Relaxed structures: C2/c Cu6Sn5(001) on Fd-3m La2Hf2O7(110)

2 cells of Cu6Sn5(001) on 1 of La2Hf2O7(110), with [010] along [1-10]; the film is strained by +4.9% and −1.9% in the plane and −1.5% along its normal. The learned potential PET-MAD placed the film on the substrate, for up to three pairs of terminations. DFT then relaxed up to 6 Å on each side of the interface, with the rest of the substrate held and the rest of the film rigid, and the same atoms of each slab alone.

The interface (36 Cu, 20 Hf, 20 La, 70 O and 30 Sn atoms), relaxed in r2SCAN+rVV10:
176
Lattice="7.5917 0 0 0 10.7363 0 0 0 48" pbc="T T F"
O 1.687 8.109 7.017
O 5.905 8.106 7.022
La 3.79 9.571 7.227
Hf 7.59 9.229 7.361
O 1.476 0.012 7.578
O 6.118 0.011 7.576
O 3.797 0.723 8.855
La 1.924 6.697 8.988
La 5.668 6.697 8.987
O 3.793 8.301 9.044
O 0 2.124 9.108
O 3.796 5.185 9.098
O 0.001 5.505 9.125
Hf 1.805 1.203 9.178
Hf 5.788 1.2 9.178
O 0.002 8.545 9.172
O 2.256 2.701 10.543
O 5.335 2.703 10.54
O 1.581 10.7 10.68
O 6.01 10.699 10.682
La 7.59 4.045 10.843
Hf 3.795 4.097 10.869
Hf 0 9.323 11.07
La 3.795 9.255 11.084
O 2.236 5.364 11.366
O 5.355 5.362 11.368
O 1.579 8.074 11.356
O 6.014 8.072 11.354
O 3.796 0 12.889
La 1.898 1.342 12.889
La 5.694 1.342 12.889
O 0 2.684 12.889
O 3.796 3.165 12.889
O 0 5.849 12.889
Hf 1.898 6.71 12.889
Hf 5.694 6.71 12.889
O 3.796 7.572 12.889
O 0 10.256 12.889
O 2.238 5.368 14.447
O 5.354 5.368 14.447
O 1.558 8.052 14.447
O 6.034 8.052 14.447
La 0 4.026 14.787
Hf 3.796 4.026 14.787
Hf 0 9.394 14.787
La 3.796 9.394 14.787
O 1.558 0 15.127
O 6.034 0 15.127
O 2.238 2.684 15.127
O 5.354 2.684 15.127
O 3.796 0.481 16.685
Hf 1.898 1.342 16.685
Hf 5.694 1.342 16.685
O 0 2.203 16.685
O 3.796 4.887 16.685
O 0 5.368 16.685
La 1.898 6.71 16.685
La 5.694 6.71 16.685
O 3.796 8.052 16.685
O 0 8.533 16.685
O 1.558 0 18.243
O 6.034 0 18.243
O 2.238 2.684 18.243
O 5.354 2.684 18.243
La 0 4.026 18.583
Hf 3.796 4.026 18.583
Hf 0 9.394 18.583
La 3.796 9.394 18.583
O 2.238 5.368 18.923
O 5.354 5.368 18.923
O 1.558 8.052 18.923
O 6.034 8.052 18.923
O -0.001 5.865 20.444
O 3.799 0.012 20.483
La 1.923 1.412 20.465
La 5.666 1.411 20.476
O 7.587 2.708 20.51
O 3.803 3.177 20.504
Hf 1.883 6.667 20.477
Hf 5.706 6.669 20.466
O 3.794 7.562 20.481
O 7.57 10.257 20.5
O 2.233 5.349 22.009
O 5.363 5.338 22.002
O 1.555 8.047 22.027
O 6.035 8.046 22.012
La 3.781 9.226 22.269
Hf 0.003 9.328 22.331
La 0.007 4.033 22.542
Hf 3.793 4.095 22.511
O 1.615 10.719 22.674
O 2.215 2.712 22.753
O 5.342 2.686 22.806
O 5.977 10.688 22.763
Hf 5.766 1.246 24.209
Hf 1.801 1.264 24.154
O 0.022 5.503 24.236
O 7.563 8.504 24.245
O 7.576 2.14 24.292
O 3.796 5.15 24.256
La 5.672 6.687 24.285
O 3.794 8.287 24.34
La 1.95 6.672 24.416
O 3.773 0.967 24.628
O 1.431 10.602 25.573
O 6.068 10.671 25.807
Hf 0.019 9.18 26.099
La 3.649 9.758 26.157
O 6.014 7.83 26.406
O 1.716 8.094 26.468
Cu 6.277 0.537 27.745
Sn 1.136 1.696 27.94
Cu 2.62 5.915 27.995
Sn 4.981 7.031 28.083
Cu 2.394 8.299 28.539
Cu 6.447 2.884 28.61
Sn 3.937 3.878 28.767
Cu 1.148 4.127 28.957
Cu 4.79 9.459 29.1
Sn 0.003 9.55 29.227
Cu 2.538 10.634 29.391
Cu 6.315 5.195 29.453
Sn 4.873 1.174 29.904
Sn 0.987 6.549 29.948
Cu 2.39 2.234 30.349
Cu 6.124 7.571 30.387
Sn 7.457 3.262 31.081
Sn 3.531 8.601 31.133
Cu 2.286 4.478 31.372
Cu 6.038 9.839 31.446
Sn 1.003 0.346 31.628
Sn 4.724 5.614 31.56
Cu 6.055 1.392 32.35
Cu 2.211 6.724 32.394
Sn 3.552 2.392 32.715
Sn 7.32 7.734 32.729
Cu 5.87 3.708 33.298
Cu 2.074 9.076 33.298
Sn 0.754 4.864 33.74
Cu 3.482 4.859 33.737
Sn 4.55 10.232 33.74
Cu 7.277 10.227 33.737
Cu 2.08 0.639 34.193
Cu 5.876 6.007 34.193
Sn 7.301 1.954 34.77
Sn 3.505 7.322 34.77
Cu 2.231 2.978 35.089
Cu 6.027 8.346 35.089
Sn 4.779 4.022 35.861
Sn 0.983 9.391 35.861
Cu 2.266 5.224 36.131
Cu 6.062 10.592 36.131
Sn 3.575 1.105 36.372
Sn 7.371 6.474 36.372
Cu 6.071 2.121 37.171
Cu 2.275 7.489 37.171
Sn 0.988 3.129 37.496
Sn 4.784 8.497 37.496
Cu 6.294 4.453 38.053
Cu 2.498 9.821 38.053
Sn 0.035 0.196 38.447
Cu 4.86 0.263 38.439
Cu 1.064 5.631 38.439
Sn 3.831 5.564 38.447
Cu 2.51 1.388 38.891
Cu 6.306 6.756 38.891
Sn 4.858 2.767 39.669
Sn 1.062 8.135 39.669
Cu 2.301 3.71 39.773
Cu 6.097 9.078 39.773
Cu 6.138 0.698 40.566
Cu 2.342 6.066 40.566
Sn 7.391 4.86 40.684
Sn 3.595 10.228 40.684
Sn 0.882 1.827 41.017
Sn 4.678 7.195 41.017

The strained slab of C2/c Cu6Sn5(001) alone (36 Cu and 30 Sn atoms), relaxed in r2SCAN+rVV10:
66
Lattice="7.5917 0 0 0 10.7363 0 0 0 26.88" pbc="T T F"
Sn 1.034 1.596 6.88
Sn 4.83 6.965 6.88
Cu 6.284 0.488 7.002
Cu 2.488 5.856 7.002
Cu 6.333 2.847 7.646
Cu 2.537 8.215 7.646
Sn 3.866 3.926 7.896
Cu 1.042 4.018 7.947
Sn 0.071 9.294 7.896
Cu 4.839 9.386 7.948
Cu 6.259 5.177 8.367
Cu 2.463 10.545 8.368
Sn 4.713 1.117 8.917
Sn 0.917 6.485 8.917
Cu 2.275 2.161 9.293
Cu 6.071 7.529 9.293
Sn 7.391 3.186 10.07
Sn 3.595 8.554 10.07
Cu 2.263 4.416 10.323
Cu 6.058 9.784 10.323
Sn 0.921 0.239 10.531
Sn 4.716 5.606 10.531
Cu 5.987 1.319 11.312
Cu 2.191 6.687 11.312
Sn 3.496 2.324 11.659
Sn 7.292 7.692 11.659
Cu 5.83 3.658 12.24
Cu 2.034 9.026 12.24
Sn 0.715 4.814 12.683
Cu 3.442 4.809 12.68
Sn 4.511 10.182 12.683
Cu 7.238 10.177 12.68
Cu 2.04 0.589 13.136
Cu 5.836 5.957 13.136
Sn 7.261 1.904 13.713
Sn 3.465 7.272 13.713
Cu 2.191 2.928 14.032
Cu 5.987 8.296 14.032
Sn 4.739 3.973 14.804
Sn 0.943 9.341 14.804
Cu 2.226 5.175 15.074
Cu 6.022 10.543 15.074
Sn 3.535 1.056 15.315
Sn 7.331 6.424 15.315
Cu 6.031 2.071 16.113
Cu 2.236 7.439 16.113
Sn 0.948 3.079 16.439
Sn 4.744 8.447 16.439
Cu 6.254 4.403 16.996
Cu 2.458 9.771 16.996
Sn 7.588 0.146 17.39
Cu 4.82 0.213 17.382
Sn 3.792 5.515 17.39
Cu 1.024 5.581 17.382
Cu 2.47 1.338 17.834
Cu 6.266 6.706 17.834
Sn 4.818 2.717 18.612
Sn 1.022 8.085 18.612
Cu 2.261 3.66 18.716
Cu 6.057 9.028 18.716
Cu 6.098 0.648 19.509
Cu 2.303 6.016 19.509
Sn 7.351 4.81 19.627
Sn 3.555 10.178 19.627
Sn 0.843 1.777 19.96
Sn 4.639 7.146 19.96

The interface (36 Cu, 20 Hf, 20 La, 70 O and 30 Sn atoms), relaxed in r2SCAN+rVV10:
176
Lattice="7.5917 0 0 0 10.7363 0 0 0 48" pbc="T T F"
O 1.687 8.109 6.899
O 5.905 8.106 6.904
La 3.79 9.571 7.109
Hf 7.59 9.229 7.243
O 1.476 0.012 7.46
O 6.118 0.011 7.458
O 3.797 0.723 8.737
La 1.924 6.697 8.87
La 5.668 6.697 8.869
O 3.793 8.301 8.926
O 0 2.124 8.991
O 3.796 5.185 8.98
O 0.001 5.505 9.008
Hf 1.805 1.203 9.06
Hf 5.788 1.2 9.06
O 0.002 8.545 9.055
O 2.256 2.701 10.425
O 5.335 2.703 10.422
O 1.581 10.7 10.562
O 6.01 10.699 10.564
La 7.59 4.045 10.725
Hf 3.795 4.097 10.751
Hf 0 9.323 10.952
La 3.795 9.255 10.966
O 2.236 5.364 11.248
O 5.355 5.362 11.25
O 1.579 8.074 11.238
O 6.014 8.072 11.236
O 3.796 0 12.772
La 1.898 1.342 12.772
La 5.694 1.342 12.772
O 0 2.684 12.772
O 3.796 3.165 12.772
O 0 5.849 12.772
Hf 1.898 6.71 12.772
Hf 5.694 6.71 12.772
O 3.796 7.572 12.772
O 0 10.256 12.772
O 2.238 5.368 14.33
O 5.354 5.368 14.33
O 1.558 8.052 14.33
O 6.034 8.052 14.33
La 0 4.026 14.669
Hf 3.796 4.026 14.669
Hf 0 9.394 14.669
La 3.796 9.394 14.669
O 1.558 0 15.009
O 6.034 0 15.009
O 2.238 2.684 15.009
O 5.354 2.684 15.009
O 3.796 0.481 16.567
Hf 1.898 1.342 16.567
Hf 5.694 1.342 16.567
O 0 2.203 16.567
O 3.796 4.887 16.567
O 0 5.368 16.567
La 1.898 6.71 16.567
La 5.694 6.71 16.567
O 3.796 8.052 16.567
O 0 8.533 16.567
O 1.558 0 18.125
O 6.034 0 18.125
O 2.238 2.684 18.125
O 5.354 2.684 18.125
La 0 4.026 18.465
Hf 3.796 4.026 18.465
Hf 0 9.394 18.465
La 3.796 9.394 18.465
O 2.238 5.368 18.805
O 5.354 5.368 18.805
O 1.558 8.052 18.805
O 6.034 8.052 18.805
La 5.671 1.41 20.345
O 7.59 5.871 20.321
Hf 1.883 6.667 20.35
O 3.801 0.013 20.367
La 1.929 1.415 20.367
O 0 2.71 20.397
O 3.805 3.175 20.389
Hf 5.705 6.668 20.356
O 3.791 7.563 20.366
O 7.579 10.266 20.38
O 2.224 5.333 21.876
O 5.365 5.345 21.888
O 1.552 8.043 21.91
O 6.027 8.056 21.892
La 3.796 9.235 22.16
Hf 7.587 9.332 22.208
La 7.59 4.03 22.434
Hf 3.797 4.098 22.395
O 1.618 10.71 22.584
O 5.978 10.701 22.628
O 2.255 2.69 22.671
O 5.366 2.711 22.689
Hf 1.831 1.238 24.077
Hf 5.79 1.267 24.072
O 3.793 5.176 24.123
O 7.564 5.512 24.115
O 7.524 8.526 24.116
O 0.021 2.13 24.166
La 1.917 6.693 24.18
O 3.804 8.331 24.249
La 5.641 6.695 24.251
O 3.818 0.947 24.526
O 1.544 10.54 25.505
O 6.167 0.031 25.705
Hf 0.075 9.184 25.976
La 3.81 9.769 26.089
O 1.579 7.826 26.257
O 5.886 8.085 26.356
Cu 6.549 1.116 27.36
Cu 2.625 6.704 27.505
Sn 1.34 2.281 27.954
Sn 3.867 4.436 28.245
Sn 5.084 7.394 28.222
Cu 6.406 3.329 28.457
Cu 2.811 8.724 28.846
Sn 0.285 10.092 28.839
Cu 2.686 0.354 29.428
Cu 6.465 5.633 29.454
Sn 5.148 1.272 29.575
Sn 1.327 6.625 29.75
Cu 2.821 2.693 30.235
Cu 6.643 8.02 30.313
Sn 0.363 3.772 30.623
Cu 5.133 3.795 30.643
Cu 1.466 9.141 30.901
Sn 4.249 9.23 30.928
Cu 2.843 4.941 31.19
Cu 6.675 10.351 31.226
Sn 1.387 0.968 31.758
Sn 5.158 6.238 31.775
Cu 6.446 1.979 32.018
Cu 2.69 7.287 32.09
Sn 3.913 2.955 32.809
Sn 0.1 8.324 32.889
Cu 6.424 4.2 33.128
Cu 2.628 9.568 33.128
Sn 5.156 0.045 33.406
Sn 1.361 5.413 33.406
Cu 2.585 1.075 34.176
Cu 6.381 6.443 34.176
Sn 0.056 2.092 34.491
Sn 3.852 7.46 34.491
Cu 2.435 3.406 35.076
Cu 6.231 8.774 35.076
Cu 0.047 4.557 35.516
Sn 4.912 4.562 35.519
Sn 1.116 9.93 35.519
Cu 3.843 9.925 35.516
Cu 6.237 0.337 35.971
Cu 2.441 5.705 35.971
Sn 3.912 1.684 36.551
Sn 0.116 7.052 36.551
Cu 6.375 2.681 36.878
Cu 2.579 8.05 36.878
Sn 1.308 3.764 37.682
Sn 5.104 9.133 37.682
Cu 6.459 4.942 37.868
Cu 2.663 10.31 37.868
Sn 0.196 0.798 38.077
Sn 3.992 6.167 38.077
Cu 2.698 1.84 38.881
Cu 6.494 7.208 38.881
Sn 5.229 2.885 39.39
Sn 1.433 8.253 39.39
Cu 2.904 4.138 39.799
Cu 6.7 9.506 39.799
Cu 1.458 0 40.185
Cu 5.254 5.369 40.185
Sn 0.383 5.365 40.283
Sn 4.179 10.733 40.283
Cu 6.683 1.077 40.49
Cu 2.887 6.445 40.49
Sn 1.206 2.481 41.109
Sn 5.002 7.849 41.109

The strained slab of C2/c Cu6Sn5(001) alone (36 Cu and 30 Sn atoms), relaxed in r2SCAN+rVV10:
66
Lattice="7.5917 0 0 0 10.7363 0 0 0 26.88" pbc="T T F"
Cu 6.857 1.108 6.803
Cu 3.06 6.477 6.802
Sn 1.513 2.314 7.039
Sn 5.308 7.681 7.039
Sn 4.133 4.274 7.327
Sn 0.337 9.64 7.327
Cu 6.569 3.338 7.586
Cu 2.773 8.706 7.586
Cu 2.627 0.286 8.438
Cu 6.423 5.654 8.438
Sn 5.104 1.274 8.635
Sn 1.308 6.642 8.636
Cu 2.878 2.645 9.307
Cu 6.674 8.013 9.307
Sn 0.419 3.79 9.721
Cu 5.187 3.796 9.75
Cu 1.391 9.164 9.75
Sn 4.214 9.159 9.721
Cu 2.868 4.953 10.135
Cu 6.663 10.321 10.135
Sn 1.351 0.922 10.714
Sn 5.146 6.29 10.714
Cu 6.45 1.936 11.013
Cu 2.654 7.304 11.013
Sn 3.923 2.931 11.832
Sn 0.127 8.299 11.832
Cu 6.418 4.182 12.082
Cu 2.622 9.55 12.082
Sn 5.15 0.027 12.359
Sn 1.354 5.395 12.359
Cu 2.579 1.057 13.13
Cu 6.375 6.425 13.13
Sn 0.05 2.074 13.444
Sn 3.846 7.442 13.444
Cu 2.429 3.388 14.029
Cu 6.225 8.756 14.029
Cu 0.041 4.539 14.469
Sn 4.905 4.544 14.472
Sn 1.109 9.912 14.472
Cu 3.837 9.907 14.469
Cu 6.231 0.319 14.925
Cu 2.435 5.687 14.925
Sn 3.906 1.666 15.505
Sn 0.11 7.034 15.505
Cu 6.369 2.663 15.831
Cu 2.573 8.032 15.831
Sn 1.302 3.747 16.635
Sn 5.098 9.115 16.635
Cu 6.453 4.925 16.822
Cu 2.657 10.293 16.822
Sn 0.189 0.78 17.03
Sn 3.985 6.149 17.03
Cu 2.692 1.823 17.834
Cu 6.487 7.191 17.834
Sn 5.223 2.867 18.343
Sn 1.427 8.235 18.343
Cu 2.898 4.12 18.752
Cu 6.694 9.489 18.752
Cu 5.248 5.351 19.139
Cu 1.452 10.719 19.139
Sn 0.377 5.347 19.236
Sn 4.173 10.715 19.236
Cu 6.677 1.059 19.443
Cu 2.881 6.427 19.443
Sn 1.2 2.463 20.062
Sn 4.995 7.831 20.062

The interface (36 Cu, 20 Hf, 20 La, 70 O and 30 Sn atoms), relaxed in r2SCAN+rVV10:
176
Lattice="7.5917 0 0 0 10.7363 0 0 0 48" pbc="T T F"
O 1.687 8.109 6.957
O 5.905 8.106 6.962
La 3.79 9.571 7.167
Hf 7.59 9.229 7.301
O 1.476 0.012 7.518
O 6.118 0.011 7.516
O 3.797 0.723 8.796
La 1.924 6.697 8.929
La 5.668 6.697 8.928
O 0 2.124 9.049
O 3.796 5.185 9.038
O 3.793 8.301 8.984
Hf 1.805 1.203 9.119
Hf 5.788 1.2 9.119
O 0.001 5.505 9.066
O 0.002 8.545 9.113
O 2.256 2.701 10.484
O 5.335 2.703 10.481
O 1.581 10.7 10.62
O 6.01 10.699 10.623
La 7.59 4.045 10.784
Hf 3.795 4.097 10.809
Hf 0 9.323 11.011
La 3.795 9.255 11.025
O 2.236 5.364 11.306
O 5.355 5.362 11.308
O 1.579 8.074 11.297
O 6.014 8.072 11.294
O 3.796 0 12.83
La 1.898 1.342 12.83
La 5.694 1.342 12.83
O 0 2.684 12.83
O 3.796 3.165 12.83
O 0 5.849 12.83
Hf 1.898 6.71 12.83
Hf 5.694 6.71 12.83
O 3.796 7.572 12.83
O 0 10.256 12.83
O 2.238 5.368 14.388
O 5.354 5.368 14.388
O 1.558 8.052 14.388
O 6.034 8.052 14.388
La 0 4.026 14.728
Hf 3.796 4.026 14.728
Hf 0 9.394 14.728
La 3.796 9.394 14.728
O 1.558 0 15.068
O 6.034 0 15.068
O 2.238 2.684 15.068
O 5.354 2.684 15.068
O 3.796 0.481 16.626
Hf 1.898 1.342 16.626
Hf 5.694 1.342 16.626
O 0 2.203 16.626
O 3.796 4.887 16.626
O 0 5.368 16.626
La 1.898 6.71 16.626
La 5.694 6.71 16.626
O 3.796 8.052 16.626
O 0 8.533 16.626
O 1.558 0 18.184
O 6.034 0 18.184
O 2.238 2.684 18.184
O 5.354 2.684 18.184
La 0 4.026 18.524
Hf 3.796 4.026 18.524
Hf 0 9.394 18.524
La 3.796 9.394 18.524
O 2.238 5.368 18.863
O 5.354 5.368 18.863
O 1.558 8.052 18.863
O 6.034 8.052 18.863
O 3.802 0.009 20.432
La 1.926 1.411 20.402
La 5.67 1.412 20.414
O 3.801 3.182 20.449
O 0.005 5.878 20.383
Hf 1.893 6.673 20.407
Hf 5.706 6.667 20.416
O 3.8 7.571 20.43
O 7.583 10.272 20.419
O 0.001 2.713 20.459
O 5.378 5.332 21.949
O 2.236 5.356 21.953
O 1.574 8.051 21.964
O 6.033 8.051 21.954
La 3.834 9.26 22.245
Hf 7.589 9.333 22.236
La 7.578 4.011 22.503
Hf 3.805 4.096 22.456
O 1.602 10.713 22.599
O 6.002 10.714 22.647
O 2.232 2.712 22.724
O 5.341 2.691 22.761
Hf 1.811 1.228 24.082
O 0.005 8.536 24.145
Hf 5.764 1.222 24.156
O 7.585 2.105 24.242
O 3.799 5.172 24.193
O 0.032 5.503 24.184
La 1.949 6.707 24.173
La 5.685 6.669 24.342
O 3.842 8.292 24.332
O 3.778 0.809 24.458
O 6.023 10.538 25.612
O 1.51 10.632 25.585
Hf 7.565 9.26 25.971
La 3.68 9.736 26.16
O 1.711 8.058 26.338
O 6.22 7.796 26.439
Sn 5.146 2.509 27.763
Sn 1.507 6.647 27.893
Cu 6.309 6.838 28.108
Sn 4.089 5.266 28.287
Cu 2.798 1.474 28.478
Sn 0.276 0.193 28.58
Cu 6.584 4.573 29.22
Sn 1.446 3.505 29.36
Cu 2.764 9.928 29.373
Sn 5.221 8.942 29.495
Cu 6.688 2.216 29.992
Cu 2.862 7.568 30.044
Cu 5.256 6.45 30.427
Sn 4.269 1.111 30.605
Cu 1.494 1.117 30.667
Sn 0.361 6.405 30.712
Cu 2.901 5.255 30.895
Cu 6.68 10.685 31.047
Sn 5.231 3.977 31.521
Sn 1.39 9.317 31.518
Cu 2.717 2.962 31.878
Cu 6.481 8.31 31.877
Sn 0.137 1.964 32.648
Sn 3.939 7.291 32.566
Cu 2.654 0.684 32.936
Cu 6.384 6.059 32.956
Sn 1.392 4.84 33.191
Sn 5.188 10.208 33.191
Cu 6.413 3.81 33.962
Cu 2.617 9.178 33.962
Sn 3.884 2.792 34.276
Sn 0.088 8.161 34.276
Cu 6.263 1.479 34.861
Cu 2.467 6.847 34.861
Sn 1.147 0.323 35.304
Cu 3.874 0.328 35.301
Cu 0.079 5.696 35.301
Sn 4.943 5.691 35.304
Cu 2.473 4.548 35.757
Cu 6.269 9.916 35.757
Sn 0.102 3.232 36.333
Sn 3.898 8.601 36.333
Cu 2.609 2.214 36.668
Cu 6.405 7.582 36.668
Sn 5.129 1.116 37.461
Sn 1.334 6.484 37.461
Cu 6.49 5.314 37.674
Cu 2.695 10.682 37.674
Sn 4.021 4.101 37.904
Sn 0.225 9.469 37.904
Cu 6.467 3.039 38.686
Cu 2.671 8.407 38.686
Sn 1.334 1.991 39.055
Sn 5.13 7.359 39.055
Cu 6.664 0.699 39.621
Cu 2.868 6.067 39.621
Cu 5.27 4.912 40.038
Cu 1.474 10.28 40.038
Sn 0.483 4.81 40.059
Sn 4.279 10.178 40.059
Cu 2.945 3.728 40.323
Cu 6.741 9.096 40.323
Cu 2.897 1.369 40.999
Cu 6.693 6.737 40.999
Sn 5.23 2.497 41.085
Sn 1.434 7.865 41.085

The strained slab of C2/c Cu6Sn5(001) alone (36 Cu and 30 Sn atoms), relaxed in r2SCAN+rVV10:
66
Lattice="7.5917 0 0 0 10.7363 0 0 0 26.88" pbc="T T F"
Sn 5.071 2.678 6.905
Sn 1.258 8.065 6.905
Sn 0.258 0.308 7.192
Sn 4.059 5.661 7.192
Cu 2.756 1.501 7.353
Cu 6.551 6.865 7.353
Sn 1.453 3.562 8.227
Cu 6.515 4.524 8.151
Sn 5.258 8.934 8.225
Cu 2.724 9.896 8.151
Cu 6.723 2.19 8.996
Cu 2.933 7.557 8.982
Sn 4.234 1 9.483
Cu 1.457 1.069 9.476
Sn 0.44 6.369 9.482
Cu 5.255 6.438 9.475
Cu 2.9 5.26 9.825
Cu 6.698 10.629 9.827
Sn 5.188 3.936 10.402
Sn 1.394 9.302 10.401
Cu 2.702 2.92 10.746
Cu 6.499 8.287 10.746
Sn 0.182 1.921 11.533
Sn 3.977 7.289 11.529
Cu 2.675 0.659 11.793
Cu 6.47 6.026 11.792
Sn 1.411 4.82 12.067
Sn 5.207 10.189 12.067
Cu 6.432 3.79 12.838
Cu 2.636 9.158 12.838
Sn 3.903 2.773 13.152
Sn 0.107 8.141 13.152
Cu 6.282 1.459 13.737
Cu 2.486 6.827 13.737
Sn 1.167 0.303 14.18
Cu 3.894 0.308 14.177
Cu 0.098 5.676 14.177
Sn 4.962 5.671 14.18
Cu 2.492 4.528 14.633
Cu 6.288 9.896 14.633
Sn 0.121 3.213 15.209
Sn 3.917 8.581 15.209
Cu 2.628 2.195 15.544
Cu 6.424 7.563 15.544
Sn 5.149 1.096 16.337
Sn 1.353 6.465 16.337
Cu 6.51 5.295 16.55
Cu 2.714 10.663 16.55
Sn 4.04 4.082 16.78
Sn 0.244 9.45 16.78
Cu 6.486 3.019 17.562
Cu 2.69 8.387 17.562
Sn 1.353 1.972 17.931
Sn 5.149 7.34 17.931
Cu 6.683 0.68 18.497
Cu 2.887 6.048 18.497
Sn 0.502 4.791 18.935
Cu 5.29 4.892 18.915
Sn 4.298 10.159 18.935
Cu 1.494 10.261 18.915
Cu 2.964 3.708 19.199
Cu 6.76 9.077 19.199
Cu 2.916 1.349 19.875
Cu 6.712 6.717 19.875
Sn 5.249 2.478 19.961
Sn 1.453 7.846 19.961
